Relaxed structures from a DFT study of the reaction GaCl3(g) → GaCl2* + Cl* (dissociative adsorption; the two halves go to opposite ends of two neighbouring dimers) at whichever two nearby dimer atoms give the lowest path (bare Ge and bare Ge) on clean Ge(001)-2×1

They can include metastable forms and reference structures, such as a clean host or a free molecule. Learned potentials proposed many of the starting structures, and made any amorphous part.

A slab (Cl3GaGe112H32), relaxed in r2SCAN+rVV10 with the first 64 atoms held:
148
Lattice="16.001 0 0 0 16.001 0 0 0 27.5" pbc="T T F"
H 2 0.829 6
H 6 0.829 6
H 10.001 0.829 6
H 14.001 0.829 6
H 2 3.171 6
H 6 3.171 6
H 10.001 3.171 6
H 14.001 3.171 6
H 2 4.829 6
H 6 4.829 6
H 10.001 4.829 6
H 14.001 4.829 6
H 2 7.171 6
H 6 7.171 6
H 10.001 7.171 6
H 14.001 7.171 6
H 2 8.83 6
H 6 8.83 6
H 10.001 8.83 6
H 14.001 8.83 6
H 2 11.172 6
H 6 11.172 6
H 10.001 11.172 6
H 14.001 11.172 6
H 2 12.83 6
H 6 12.83 6
H 10.001 12.83 6
H 14.001 12.83 6
H 2 15.172 6
H 6 15.172 6
H 10.001 15.172 6
H 14.001 15.172 6
Ge 2 2 7
Ge 6 2 7
Ge 10.001 2 7
Ge 14.001 2 7
Ge 2 6 7
Ge 6 6 7
Ge 10.001 6 7
Ge 14.001 6 7
Ge 2 10.001 7
Ge 6 10.001 7
Ge 10.001 10.001 7
Ge 14.001 10.001 7
Ge 2 14.001 7
Ge 6 14.001 7
Ge 10.001 14.001 7
Ge 14.001 14.001 7
Ge 0 2 8.414
Ge 4 2 8.414
Ge 8.001 2 8.414
Ge 12.001 2 8.414
Ge 0 6 8.414
Ge 4 6 8.414
Ge 8.001 6 8.414
Ge 12.001 6 8.414
Ge 0 10.001 8.414
Ge 4 10.001 8.414
Ge 8.001 10.001 8.414
Ge 12.001 10.001 8.414
Ge 0 14.001 8.414
Ge 4 14.001 8.414
Ge 8.001 14.001 8.414
Ge 12.001 14.001 8.414
Ge 4.053 0.005 9.817
Ge 7.988 0.002 9.824
Ge 12.074 0.006 9.817
Ge 15.988 0.003 9.822
Ge 4.012 3.998 9.83
Ge 7.938 3.999 9.833
Ge 12.001 3.999 9.838
Ge 15.931 3.999 9.826
Ge 4.055 8 9.823
Ge 7.984 8.004 9.827
Ge 12.061 8.004 9.831
Ge 15.987 8.001 9.827
Ge 4.006 11.997 9.817
Ge 7.945 12 9.818
Ge 12.041 11.991 9.809
Ge 15.946 11.999 9.824
Ge 2.026 0.008 11.143
Ge 10.047 0.035 11.129
Ge 1.962 4.001 11.147
Ge 10.001 11.99 11.107
Ge 9.958 3.985 11.179
Ge 2.027 8.007 11.152
Ge 10.026 8.003 11.158
Ge 1.971 12.005 11.151
Ge 6.018 0.018 11.31
Ge 14.036 0.005 11.33
Ge 5.971 3.987 11.34
Ge 13.962 3.994 11.337
Ge 6.023 7.988 11.326
Ge 14.03 7.995 11.337
Ge 5.968 11.996 11.307
Ge 13.982 11.999 11.332
Ge 10.05 13.996 12.437
Ge 1.988 2.003 12.541
Ge 1.993 6.003 12.534
Ge 2.003 10.007 12.544
Ge 9.985 10.024 12.54
Ge 2.011 14.012 12.527
Ge 9.957 1.988 12.587
Ge 9.996 6.009 12.553
Ge 5.958 14.006 12.732
Ge 6 1.99 12.814
Ge 13.98 1.995 12.806
Ge 5.985 5.992 12.795
Ge 13.997 5.995 12.802
Ge 5.957 9.997 12.768
Ge 14.019 9.999 12.798
Ge 14.024 14.002 12.788
Ge 8.115 13.973 13.886
Ge 3.905 1.859 14.133
Ge 0.075 2.124 14.137
Ge 8.066 5.826 14.141
Ge 0.086 5.869 14.137
Ge 3.901 6.126 14.133
Ge 11.906 6.107 14.145
Ge 11.916 9.835 14.126
Ge 3.903 9.872 14.138
Ge 8.038 10.018 14.101
Ge 0.109 13.869 14.133
Ge 3.908 14.138 14.111
Ge 11.919 14.183 14.094
Ge 11.893 1.837 14.154
Ge 8.074 2.056 14.187
Ge 0.102 10.141 14.151
Ge 1.001 0.001 14.916
Ge 3.009 3.989 14.916
Ge 10.991 3.971 14.92
Ge 0.995 8 14.917
Ge 11.17 12.018 14.903
Ge 8.99 7.928 14.964
Ge 3.07 12.013 14.965
Ge 8.87 15.911 15.174
Ge 8.707 12.061 15.298
Ge 0.623 3.995 15.746
Ge 8.61 3.963 15.754
Ge 3.384 7.998 15.752
Ge 11.39 7.983 15.768
Ge 0.64 12.011 15.781
Ge 3.394 15.988 15.756
Ge 11.377 15.971 15.799
Cl 5.462 12.559 17.142
Cl 7.806 15.286 17.217
Ga 7.641 12.851 17.332
Cl 8.342 12.485 19.323

A slab (Cl3GaGe112H32), relaxed in r2SCAN+rVV10 with the first 64 atoms held:
148
Lattice="16.001 0 0 0 16.001 0 0 0 27.5" pbc="T T F"
H 2 0.829 6
H 6 0.829 6
H 10.001 0.829 6
H 14.001 0.829 6
H 2 3.171 6
H 6 3.171 6
H 10.001 3.171 6
H 14.001 3.171 6
H 2 4.829 6
H 6 4.829 6
H 10.001 4.829 6
H 14.001 4.829 6
H 2 7.171 6
H 6 7.171 6
H 10.001 7.171 6
H 14.001 7.171 6
H 2 8.83 6
H 6 8.83 6
H 10.001 8.83 6
H 14.001 8.83 6
H 2 11.172 6
H 6 11.172 6
H 10.001 11.172 6
H 14.001 11.172 6
H 2 12.83 6
H 6 12.83 6
H 10.001 12.83 6
H 14.001 12.83 6
H 2 15.172 6
H 6 15.172 6
H 10.001 15.172 6
H 14.001 15.172 6
Ge 2 2 7
Ge 6 2 7
Ge 10.001 2 7
Ge 14.001 2 7
Ge 2 6 7
Ge 6 6 7
Ge 10.001 6 7
Ge 14.001 6 7
Ge 2 10.001 7
Ge 6 10.001 7
Ge 10.001 10.001 7
Ge 14.001 10.001 7
Ge 2 14.001 7
Ge 6 14.001 7
Ge 10.001 14.001 7
Ge 14.001 14.001 7
Ge 0 2 8.414
Ge 4 2 8.414
Ge 8.001 2 8.414
Ge 12.001 2 8.414
Ge 0 6 8.414
Ge 4 6 8.414
Ge 8.001 6 8.414
Ge 12.001 6 8.414
Ge 0 10.001 8.414
Ge 4 10.001 8.414
Ge 8.001 10.001 8.414
Ge 12.001 10.001 8.414
Ge 0 14.001 8.414
Ge 4 14.001 8.414
Ge 8.001 14.001 8.414
Ge 12.001 14.001 8.414
Ge 4.066 0.001 9.822
Ge 4.021 4.001 9.827
Ge 7.943 4.002 9.828
Ge 12.012 4 9.825
Ge 15.947 3.997 9.819
Ge 4.059 7.997 9.824
Ge 7.968 7.993 9.813
Ge 12.043 7.998 9.824
Ge 15.989 7.999 9.821
Ge 4.012 12.002 9.821
Ge 7.934 12.009 9.816
Ge 12.019 12.007 9.815
Ge 15.947 12.008 9.815
Ge 8.004 15.999 9.838
Ge 12.06 15.999 9.834
Ge 15.982 15.998 9.835
Ge 2.035 -0.001 11.145
Ge 1.974 3.998 11.144
Ge 2.029 8.002 11.147
Ge 9.999 7.993 11.134
Ge 1.969 12.001 11.145
Ge 9.972 12.033 11.117
Ge 9.974 4.005 11.159
Ge 10.046 15.982 11.189
Ge 6.034 0.002 11.326
Ge 5.978 4.003 11.339
Ge 13.979 3.98 11.316
Ge 6.023 7.994 11.331
Ge 14.022 8.001 11.311
Ge 5.966 12.006 11.319
Ge 13.983 12.028 11.308
Ge 14.02 15.984 11.351
Ge 9.942 10.023 12.442
Ge 2.003 1.999 12.536
Ge 2.006 5.999 12.532
Ge 9.966 6.007 12.548
Ge 1.997 10.002 12.538
Ge 2.004 14 12.536
Ge 9.997 2.008 12.557
Ge 10.038 13.976 12.589
Ge 14.041 10.022 12.731
Ge 6.003 1.999 12.794
Ge 14.006 1.993 12.799
Ge 6.009 5.998 12.812
Ge 14.047 5.987 12.755
Ge 5.993 10.004 12.769
Ge 6.006 14.006 12.782
Ge 13.981 13.986 12.837
Ge 11.888 10.02 13.905
Ge 11.924 1.82 14.149
Ge 3.916 1.871 14.131
Ge 0.093 2.123 14.133
Ge 8.083 2.112 14.15
Ge 0.101 5.864 14.133
Ge 11.951 5.954 14.062
Ge 3.912 6.133 14.132
Ge 3.917 9.876 14.121
Ge 0.084 10.138 14.135
Ge 8.091 10.188 14.058
Ge 8.08 13.848 14.125
Ge 0.092 13.863 14.133
Ge 3.922 14.133 14.125
Ge 8.097 5.854 14.174
Ge 11.901 14.053 14.23
Ge 3.015 4 14.918
Ge 0.983 8.005 14.912
Ge 3.021 12.005 14.915
Ge 0.993 15.992 14.918
Ge 8.987 15.972 14.914
Ge 10.97 3.904 14.976
Ge 8.795 8.06 15.069
Ge 11.287 8.03 15.156
Ge 10.996 11.919 15.19
Ge 3.383 -0.002 15.743
Ge 3.374 8.009 15.741
Ge 0.624 3.992 15.751
Ge 8.582 3.977 15.791
Ge 0.63 12.003 15.755
Ge 8.503 11.98 15.772
Ge 11.363 15.974 15.769
Cl 8.765 8.491 17.445
Ga 11.191 8.758 17.448
Cl 11.647 11.084 17.44
Cl 11.802 8.182 19.409

A slab (Cl3GaGe112H32), relaxed in r2SCAN+rVV10 with the first 64 atoms held:
148
Lattice="16.001 0 0 0 16.001 0 0 0 27.5" pbc="T T F"
H 2 0.829 6
H 6 0.829 6
H 10.001 0.829 6
H 14.001 0.829 6
H 2 3.171 6
H 6 3.171 6
H 10.001 3.171 6
H 14.001 3.171 6
H 2 4.829 6
H 6 4.829 6
H 10.001 4.829 6
H 14.001 4.829 6
H 2 7.171 6
H 6 7.171 6
H 10.001 7.171 6
H 14.001 7.171 6
H 2 8.83 6
H 6 8.83 6
H 10.001 8.83 6
H 14.001 8.83 6
H 2 11.172 6
H 6 11.172 6
H 10.001 11.172 6
H 14.001 11.172 6
H 2 12.83 6
H 6 12.83 6
H 10.001 12.83 6
H 14.001 12.83 6
H 2 15.172 6
H 6 15.172 6
H 10.001 15.172 6
H 14.001 15.172 6
Ge 2 2 7
Ge 6 2 7
Ge 10.001 2 7
Ge 14.001 2 7
Ge 2 6 7
Ge 6 6 7
Ge 10.001 6 7
Ge 14.001 6 7
Ge 2 10.001 7
Ge 6 10.001 7
Ge 10.001 10.001 7
Ge 14.001 10.001 7
Ge 2 14.001 7
Ge 6 14.001 7
Ge 10.001 14.001 7
Ge 14.001 14.001 7
Ge 0 2 8.414
Ge 4 2 8.414
Ge 8.001 2 8.414
Ge 12.001 2 8.414
Ge 0 6 8.414
Ge 4 6 8.414
Ge 8.001 6 8.414
Ge 12.001 6 8.414
Ge 0 10.001 8.414
Ge 4 10.001 8.414
Ge 8.001 10.001 8.414
Ge 12.001 10.001 8.414
Ge 0 14.001 8.414
Ge 4 14.001 8.414
Ge 8.001 14.001 8.414
Ge 12.001 14.001 8.414
Ge 4.053 0.007 9.816
Ge 7.983 0.007 9.815
Ge 12.067 0.008 9.816
Ge 15.989 0.002 9.821
Ge 4.019 3.996 9.834
Ge 7.941 3.999 9.835
Ge 11.997 3.998 9.838
Ge 15.935 4.001 9.822
Ge 4.054 7.997 9.819
Ge 7.988 8.001 9.826
Ge 12.058 8.001 9.828
Ge 15.98 8.002 9.827
Ge 4.013 11.998 9.821
Ge 7.958 11.999 9.824
Ge 12.033 11.993 9.813
Ge 15.943 11.998 9.824
Ge 2.031 0.002 11.145
Ge 10.029 0.035 11.119
Ge 1.965 3.998 11.144
Ge 2.026 7.998 11.145
Ge 1.971 12.001 11.148
Ge 10.002 11.994 11.134
Ge 9.955 3.981 11.189
Ge 10.027 8.006 11.158
Ge 6.017 0.028 11.308
Ge 14.034 0.005 11.319
Ge 13.966 4.002 11.325
Ge 6.022 7.98 11.317
Ge 14.023 8.003 11.338
Ge 5.979 12 11.312
Ge 13.977 11.995 11.33
Ge 5.98 3.983 11.351
Ge 10.059 14.024 12.441
Ge 1.995 2 12.539
Ge 1.996 5.998 12.533
Ge 1.993 9.998 12.534
Ge 10.035 10.008 12.548
Ge 2.002 14.002 12.535
Ge 9.962 1.977 12.593
Ge 10.004 6.009 12.554
Ge 5.959 14.023 12.733
Ge 6.019 1.985 12.836
Ge 13.992 2.005 12.78
Ge 5.993 5.992 12.802
Ge 13.996 5.999 12.794
Ge 5.953 9.987 12.757
Ge 13.991 9.998 12.809
Ge 14.007 14.004 12.77
Ge 8.113 14.02 13.905
Ge 11.921 1.847 14.127
Ge 3.908 1.865 14.133
Ge 0.074 2.129 14.124
Ge 8.078 5.818 14.148
Ge 0.082 5.868 14.129
Ge 3.902 6.125 14.134
Ge 11.915 6.112 14.148
Ge 3.898 9.865 14.136
Ge 8.05 9.952 14.063
Ge 0.085 10.131 14.132
Ge 0.083 13.874 14.12
Ge 3.914 14.14 14.134
Ge 11.908 14.189 14.057
Ge 8.097 2.05 14.232
Ge 11.904 9.855 14.172
Ge 0.975 0.002 14.914
Ge 3.003 3.992 14.919
Ge 11.013 3.971 14.915
Ge 0.98 7.998 14.917
Ge 3.015 12.006 14.911
Ge 9.031 7.902 14.977
Ge 11.205 12.06 15.067
Ge 8.713 12.029 15.153
Ge 9.004 15.917 15.192
Ge 0.611 3.996 15.742
Ge 0.624 12.008 15.74
Ge 3.367 0.004 15.752
Ge 8.638 3.973 15.769
Ge 3.37 7.993 15.752
Ge 11.42 7.977 15.79
Ge 11.497 15.981 15.773
Cl 11.235 12.491 17.445
Ga 8.81 12.753 17.447
Cl 8.353 15.081 17.438
Cl 8.195 12.172 19.405

A slab (Cl3GaGe112H32), relaxed in r2SCAN+rVV10 with the first 64 atoms held:
148
Lattice="16.001 0 0 0 16.001 0 0 0 27.5" pbc="T T F"
H 2 0.829 6
H 6 0.829 6
H 10.001 0.829 6
H 14.001 0.829 6
H 2 3.171 6
H 6 3.171 6
H 10.001 3.171 6
H 14.001 3.171 6
H 2 4.829 6
H 6 4.829 6
H 10.001 4.829 6
H 14.001 4.829 6
H 2 7.171 6
H 6 7.171 6
H 10.001 7.171 6
H 14.001 7.171 6
H 2 8.83 6
H 6 8.83 6
H 10.001 8.83 6
H 14.001 8.83 6
H 2 11.172 6
H 6 11.172 6
H 10.001 11.172 6
H 14.001 11.172 6
H 2 12.83 6
H 6 12.83 6
H 10.001 12.83 6
H 14.001 12.83 6
H 2 15.172 6
H 6 15.172 6
H 10.001 15.172 6
H 14.001 15.172 6
Ge 2 2 7
Ge 6 2 7
Ge 10.001 2 7
Ge 14.001 2 7
Ge 2 6 7
Ge 6 6 7
Ge 10.001 6 7
Ge 14.001 6 7
Ge 2 10.001 7
Ge 6 10.001 7
Ge 10.001 10.001 7
Ge 14.001 10.001 7
Ge 2 14.001 7
Ge 6 14.001 7
Ge 10.001 14.001 7
Ge 14.001 14.001 7
Ge 0 2 8.414
Ge 4 2 8.414
Ge 8.001 2 8.414
Ge 12.001 2 8.414
Ge 0 6 8.414
Ge 4 6 8.414
Ge 8.001 6 8.414
Ge 12.001 6 8.414
Ge 0 10.001 8.414
Ge 4 10.001 8.414
Ge 8.001 10.001 8.414
Ge 12.001 10.001 8.414
Ge 0 14.001 8.414
Ge 4 14.001 8.414
Ge 8.001 14.001 8.414
Ge 12.001 14.001 8.414
Ge 4.065 -0.001 9.826
Ge 7.988 0.004 9.829
Ge 12.056 0 9.832
Ge 15.985 -0.001 9.83
Ge 4.018 3.998 9.822
Ge 7.946 4.005 9.83
Ge 12.021 4 9.821
Ge 15.954 3.996 9.816
Ge 4.058 8.001 9.826
Ge 7.958 7.998 9.811
Ge 12.042 8.001 9.824
Ge 15.99 8 9.821
Ge 4.017 12.002 9.824
Ge 7.946 11.997 9.83
Ge 12.02 12 9.824
Ge 15.951 12.005 9.817
Ge 1.976 3.999 11.146
Ge 9.991 8.009 11.125
Ge 1.973 12.003 11.147
Ge 2.033 15.999 11.146
Ge 10.026 -0.001 11.162
Ge 9.989 4.001 11.155
Ge 2.028 8.005 11.15
Ge 9.986 12.015 11.155
Ge 5.971 3.996 11.329
Ge 13.987 3.977 11.309
Ge 6.021 8.005 11.341
Ge 14.02 8.002 11.309
Ge 5.971 12.005 11.328
Ge 13.988 12.023 11.311
Ge 6.032 15.995 11.334
Ge 14.025 15.989 11.338
Ge 2.002 2 12.535
Ge 2 6 12.533
Ge 9.932 6.027 12.523
Ge 1.994 10.004 12.541
Ge 9.923 9.985 12.518
Ge 2.003 14.001 12.54
Ge 9.993 2.009 12.558
Ge 10.021 14.008 12.551
Ge 14.056 5.986 12.742
Ge 14.046 10.011 12.744
Ge 5.999 1.996 12.792
Ge 14.01 1.994 12.794
Ge 5.985 5.989 12.788
Ge 6.001 10.017 12.797
Ge 6.024 13.997 12.8
Ge 13.988 13.996 12.815
Ge 11.926 10.107 13.988
Ge 11.931 1.818 14.148
Ge 3.914 1.868 14.132
Ge 0.094 2.122 14.132
Ge 8.076 2.109 14.149
Ge 0.099 5.865 14.136
Ge 8.067 5.853 14.121
Ge 11.963 5.941 14.053
Ge 3.905 6.131 14.13
Ge 3.911 9.874 14.128
Ge 0.086 10.139 14.143
Ge 8.081 10.185 14.14
Ge 8.109 13.834 14.147
Ge 0.085 13.864 14.135
Ge 3.924 14.129 14.127
Ge 11.881 14.075 14.128
Ge 10.924 3.897 14.931
Ge 3.012 3.997 14.917
Ge 0.975 8.006 14.923
Ge 11.104 8.032 14.904
Ge 3.015 12.004 14.918
Ge 0.988 15.99 14.921
Ge 9.003 15.974 14.909
Ge 8.59 8.011 15.186
Ge 11.155 12.028 15.322
Ge 3.373 8.004 15.748
Ge 3.382 15.996 15.745
Ge 11.384 15.951 15.74
Ge 0.619 3.991 15.752
Ge 8.552 4.002 15.766
Ge 0.621 12.004 15.764
Ge 8.6 11.996 15.839
Ga 12.758 11.711 17.086
Cl 8.227 7.993 17.346
Cl 13.652 9.744 17.361
Cl 13.663 13.191 18.343

A slab (Cl3GaGe112H32), relaxed in r2SCAN+rVV10 with the first 64 atoms held:
148
Lattice="16.001 0 0 0 16.001 0 0 0 27.5" pbc="T T F"
H 2 0.829 6
H 6 0.829 6
H 10.001 0.829 6
H 14.001 0.829 6
H 2 3.171 6
H 6 3.171 6
H 10.001 3.171 6
H 14.001 3.171 6
H 2 4.829 6
H 6 4.829 6
H 10.001 4.829 6
H 14.001 4.829 6
H 2 7.171 6
H 6 7.171 6
H 10.001 7.171 6
H 14.001 7.171 6
H 2 8.83 6
H 6 8.83 6
H 10.001 8.83 6
H 14.001 8.83 6
H 2 11.172 6
H 6 11.172 6
H 10.001 11.172 6
H 14.001 11.172 6
H 2 12.83 6
H 6 12.83 6
H 10.001 12.83 6
H 14.001 12.83 6
H 2 15.172 6
H 6 15.172 6
H 10.001 15.172 6
H 14.001 15.172 6
Ge 2 2 7
Ge 6 2 7
Ge 10.001 2 7
Ge 14.001 2 7
Ge 2 6 7
Ge 6 6 7
Ge 10.001 6 7
Ge 14.001 6 7
Ge 2 10.001 7
Ge 6 10.001 7
Ge 10.001 10.001 7
Ge 14.001 10.001 7
Ge 2 14.001 7
Ge 6 14.001 7
Ge 10.001 14.001 7
Ge 14.001 14.001 7
Ge 0 2 8.414
Ge 4 2 8.414
Ge 8.001 2 8.414
Ge 12.001 2 8.414
Ge 0 6 8.414
Ge 4 6 8.414
Ge 8.001 6 8.414
Ge 12.001 6 8.414
Ge 0 10.001 8.414
Ge 4 10.001 8.414
Ge 8.001 10.001 8.414
Ge 12.001 10.001 8.414
Ge 0 14.001 8.414
Ge 4 14.001 8.414
Ge 8.001 14.001 8.414
Ge 12.001 14.001 8.414
Ge 4.058 0.005 9.817
Ge 7.994 0 9.837
Ge 12.058 0 9.835
Ge 15.988 0.003 9.827
Ge 4.021 3.999 9.826
Ge 7.93 3.993 9.823
Ge 12.005 3.995 9.826
Ge 15.946 3.997 9.818
Ge 4.057 7.998 9.818
Ge 7.961 8.012 9.816
Ge 12.045 8.003 9.819
Ge 15.998 8.003 9.817
Ge 4.021 11.998 9.828
Ge 7.948 11.999 9.828
Ge 12.024 12 9.823
Ge 15.95 12 9.824
Ge 2.032 -0.001 11.146
Ge 1.974 3.994 11.14
Ge 9.956 3.985 11.142
Ge 2.033 7.995 11.148
Ge 10.004 8.005 11.124
Ge 10.039 0.02 11.186
Ge 1.978 11.992 11.152
Ge 9.988 11.977 11.15
Ge 6.02 0.027 11.32
Ge 14.03 0.018 11.336
Ge 5.972 4.02 11.342
Ge 13.975 3.988 11.31
Ge 6.009 7.983 11.329
Ge 14.031 8 11.295
Ge 5.983 11.984 11.338
Ge 13.98 12.01 11.327
Ge 2.006 1.997 12.537
Ge 1.994 5.989 12.529
Ge 9.87 6.007 12.462
Ge 2.005 9.993 12.545
Ge 9.964 9.991 12.545
Ge 2.004 13.998 12.531
Ge 9.992 13.97 12.536
Ge 10.027 2.014 12.598
Ge 14.022 6.002 12.738
Ge 5.955 14.02 12.749
Ge 6.008 2.018 12.799
Ge 14 2.014 12.813
Ge 6.034 6.005 12.826
Ge 6.002 9.975 12.792
Ge 14.05 9.99 12.763
Ge 14.031 14.014 12.789
Ge 11.837 6.042 13.878
Ge 3.917 1.883 14.132
Ge 0.093 2.143 14.134
Ge 0.086 5.865 14.111
Ge 3.912 6.136 14.122
Ge 8.087 9.798 14.123
Ge 3.918 9.85 14.141
Ge 11.955 9.934 14.076
Ge 0.103 10.123 14.141
Ge 0.107 13.879 14.135
Ge 3.905 14.134 14.134
Ge 8.034 14.052 14.068
Ge 11.941 14.198 14.114
Ge 11.924 1.951 14.186
Ge 8.076 2.235 14.169
Ge 8.122 6.032 14.173
Ge 0.996 0.015 14.918
Ge 9.01 0.122 14.936
Ge 3.006 4.013 14.914
Ge 3.03 11.99 14.912
Ge 0.959 7.984 14.952
Ge 11.176 12.059 14.959
Ge 11.052 4.08 15.124
Ge 8.66 11.959 15.185
Ge 11.025 7.967 15.26
Ge 3.385 0.01 15.747
Ge 11.399 0.037 15.744
Ge 0.637 12.002 15.748
Ge 0.611 4.014 15.751
Ge 8.569 4.117 15.781
Ge 8.491 7.949 15.795
Ge 3.374 7.984 15.771
Ga 12.621 7.007 16.783
Cl 12.269 4.75 17.244
Cl 8.163 12.038 17.318
Cl 14.662 7.353 17.421

A slab (Cl3GaGe112H32), relaxed in r2SCAN+rVV10 with the first 64 atoms held:
148
Lattice="16.001 0 0 0 16.001 0 0 0 27.5" pbc="T T F"
H 2 0.829 6
H 6 0.829 6
H 10.001 0.829 6
H 14.001 0.829 6
H 2 3.171 6
H 6 3.171 6
H 10.001 3.171 6
H 14.001 3.171 6
H 2 4.829 6
H 6 4.829 6
H 10.001 4.829 6
H 14.001 4.829 6
H 2 7.171 6
H 6 7.171 6
H 10.001 7.171 6
H 14.001 7.171 6
H 2 8.83 6
H 6 8.83 6
H 10.001 8.83 6
H 14.001 8.83 6
H 2 11.172 6
H 6 11.172 6
H 10.001 11.172 6
H 14.001 11.172 6
H 2 12.83 6
H 6 12.83 6
H 10.001 12.83 6
H 14.001 12.83 6
H 2 15.172 6
H 6 15.172 6
H 10.001 15.172 6
H 14.001 15.172 6
Ge 2 2 7
Ge 6 2 7
Ge 10.001 2 7
Ge 14.001 2 7
Ge 2 6 7
Ge 6 6 7
Ge 10.001 6 7
Ge 14.001 6 7
Ge 2 10.001 7
Ge 6 10.001 7
Ge 10.001 10.001 7
Ge 14.001 10.001 7
Ge 2 14.001 7
Ge 6 14.001 7
Ge 10.001 14.001 7
Ge 14.001 14.001 7
Ge 0 2 8.414
Ge 4 2 8.414
Ge 8.001 2 8.414
Ge 12.001 2 8.414
Ge 0 6 8.414
Ge 4 6 8.414
Ge 8.001 6 8.414
Ge 12.001 6 8.414
Ge 0 10.001 8.414
Ge 4 10.001 8.414
Ge 8.001 10.001 8.414
Ge 12.001 10.001 8.414
Ge 0 14.001 8.414
Ge 4 14.001 8.414
Ge 8.001 14.001 8.414
Ge 12.001 14.001 8.414
Ge 4.059 0.005 9.817
Ge 7.994 -0.001 9.838
Ge 12.059 0 9.834
Ge 15.989 0.003 9.826
Ge 4.021 3.999 9.827
Ge 7.93 3.993 9.822
Ge 12.005 3.995 9.826
Ge 15.946 3.997 9.818
Ge 4.058 7.999 9.819
Ge 7.961 8.012 9.817
Ge 12.045 8.003 9.819
Ge 15.999 8.002 9.816
Ge 4.021 11.998 9.828
Ge 7.947 11.999 9.828
Ge 12.023 12 9.824
Ge 15.95 12 9.823
Ge 2.032 0 11.145
Ge 1.974 3.994 11.14
Ge 9.956 3.984 11.142
Ge 2.034 7.994 11.148
Ge 10.004 8.003 11.125
Ge 10.039 0.019 11.188
Ge 1.977 11.992 11.152
Ge 9.986 11.976 11.151
Ge 6.021 0.026 11.322
Ge 14.031 0.02 11.333
Ge 5.973 4.02 11.343
Ge 13.976 3.988 11.31
Ge 6.01 7.984 11.331
Ge 14.032 7.999 11.292
Ge 5.983 11.984 11.339
Ge 13.98 12.01 11.326
Ge 2.006 1.997 12.537
Ge 1.995 5.989 12.529
Ge 9.868 6.005 12.464
Ge 2.004 9.992 12.544
Ge 9.96 9.989 12.546
Ge 2.004 13.998 12.53
Ge 9.99 13.969 12.54
Ge 10.027 2.014 12.598
Ge 14.022 6.002 12.736
Ge 6.008 2.018 12.8
Ge 14.001 2.015 12.811
Ge 6.035 6.005 12.827
Ge 6.002 9.978 12.798
Ge 14.051 9.987 12.759
Ge 5.956 14.018 12.753
Ge 14.033 14.016 12.784
Ge 11.838 6.042 13.877
Ge 3.916 1.883 14.133
Ge 0.092 2.143 14.133
Ge 0.086 5.865 14.11
Ge 3.913 6.137 14.124
Ge 8.087 9.803 14.132
Ge 3.914 9.852 14.142
Ge 11.956 9.929 14.07
Ge 0.101 10.124 14.138
Ge 0.105 13.878 14.132
Ge 3.903 14.135 14.134
Ge 8.034 14.052 14.078
Ge 11.946 14.201 14.111
Ge 11.926 1.95 14.186
Ge 8.078 2.236 14.171
Ge 8.123 6.033 14.177
Ge 0.994 0.015 14.917
Ge 9.012 0.124 14.937
Ge 3.005 4.014 14.915
Ge 0.958 7.985 14.95
Ge 3.02 11.991 14.909
Ge 11.184 12.059 14.944
Ge 11.055 4.079 15.123
Ge 8.679 11.961 15.193
Ge 11.027 7.965 15.262
Ge 3.383 0.01 15.747
Ge 11.401 0.038 15.746
Ge 0.629 12.002 15.747
Ge 0.61 4.014 15.75
Ge 8.572 4.117 15.782
Ge 8.492 7.948 15.8
Ge 3.371 7.986 15.771
Ga 12.626 7.005 16.783
Cl 12.274 4.749 17.242
Cl 8.253 12.033 17.342
Cl 14.666 7.351 17.422
